Relaxed surfaces of SrCuSb (P63/mmc)

Miller indices refer to the conventional cell with roughly a = 4.5 Å, c = 8.9 Å. A slab's termination, or an adsorbate's site, needn't be the most stable one. Unless it was free, the lattice is the bulk crystal's, which may come from another functional.

A (0001) slab (4 Cu, 4 Sb and 4 Sr atoms), relaxed in r2SCAN:
12
Lattice="4.5102 0 0 0 7.8118 0 0 0 24.2887" pbc="T T F"
Sr 0 7.711 8.103
Sb 2.255 1.351 9.816
Cu 0 2.622 9.885
Sb 0 5.17 9.955
Cu 2.255 6.496 9.996
Sr 2.255 3.907 12.106
Sr 0 7.811 12.183
Cu 0 5.221 14.293
Sb 2.255 6.548 14.334
Cu 2.255 1.284 14.404
Sb 0 2.555 14.473
Sr 2.255 4.007 16.186

A (0001) slab with H added as an adsorbate (8 Cu, 1 H, 8 Sb and 8 Sr atoms), relaxed in r2SCAN with the first 14 atoms held:
25
Lattice="4.5102 7.8118 0 -4.5102 7.8118 0 0 0 24.2887" pbc="T T F"
Sr 0 7.711 6.853
Sr 0 15.523 6.853
Cu 0 2.622 8.635
Sb -2.255 9.163 8.566
Sb 2.255 9.163 8.566
Cu 0 10.434 8.635
Sb 0 5.17 8.705
Cu -2.255 6.496 8.746
Cu 2.255 6.496 8.746
Sb 0 12.981 8.705
Sr 0 -0.001 10.933
Sr -2.255 3.907 10.856
Sr 2.255 3.907 10.856
Sr 0 7.811 10.933
Cu 0 5.237 12.933
Sb -0.001 2.558 12.973
Sb -2.26 6.535 13.107
Sb 2.259 6.536 13.109
Cu -2.238 9.11 13.143
Cu 2.238 9.111 13.149
Cu 0 13.029 13.115
Sb 0 10.412 13.332
Sr -1.982 3.982 15.122
Sr 1.982 3.981 15.12
H 0.001 4.084 16.438

A (0001) slab with H added as an adsorbate (8 Cu, 1 H, 8 Sb and 8 Sr atoms), relaxed in r2SCAN with the first 14 atoms held:
25
Lattice="4.5102 7.8118 0 -4.5102 7.8118 0 0 0 24.2887" pbc="T T F"
Sr 0 7.711 6.853
Sr 0 15.523 6.853
Cu 0 2.622 8.635
Sb -2.255 9.163 8.566
Sb 2.255 9.163 8.566
Cu 0 10.434 8.635
Sb 0 5.17 8.705
Cu -2.255 6.496 8.746
Cu 2.255 6.496 8.746
Sb 0 12.981 8.705
Sr 0 -0.001 10.933
Sr -2.255 3.907 10.856
Sr 2.255 3.907 10.856
Sr 0 7.811 10.933
Sb -2.222 6.555 13.032
Sb 2.224 6.557 13.039
Sb 0 10.369 13.025
Cu 0.001 5.219 13.088
Cu -2.247 9.111 13.14
Cu 2.247 9.113 13.143
Sb 0 2.57 13.249
Cu -0.002 13.15 13.479
Sr -2.143 11.816 14.98
Sr 2.147 11.817 14.973
H 0.003 12.845 15.242

A (0001) slab with H added as an adsorbate (8 Cu, 1 H, 8 Sb and 8 Sr atoms), relaxed in r2SCAN with the first 14 atoms held:
25
Lattice="4.5102 7.8118 0 -4.5102 7.8118 0 0 0 24.2887" pbc="T T F"
Sr 0 7.711 6.853
Sr 0 15.523 6.853
Cu 0 2.622 8.635
Sb -2.255 9.163 8.566
Sb 2.255 9.163 8.566
Cu 0 10.434 8.635
Sb 0 5.17 8.705
Cu -2.255 6.496 8.746
Cu 2.255 6.496 8.746
Sb 0 12.981 8.705
Sr 0 -0.001 10.933
Sr -2.255 3.907 10.856
Sr 2.255 3.907 10.856
Sr 0 7.811 10.933
Cu 0.004 5.207 13.047
Sb -2.255 6.526 13.046
Cu -0.004 13.02 13.041
Sb 0.01 2.558 13.093
Sb 2.255 6.526 13.131
Cu 2.255 9.096 13.102
Sb -0.009 10.373 13.078
Cu -2.262 8.98 13.859
Sr -2.258 3.935 14.879
Sr -2.254 11.681 15.002
H -2.248 9.37 15.439
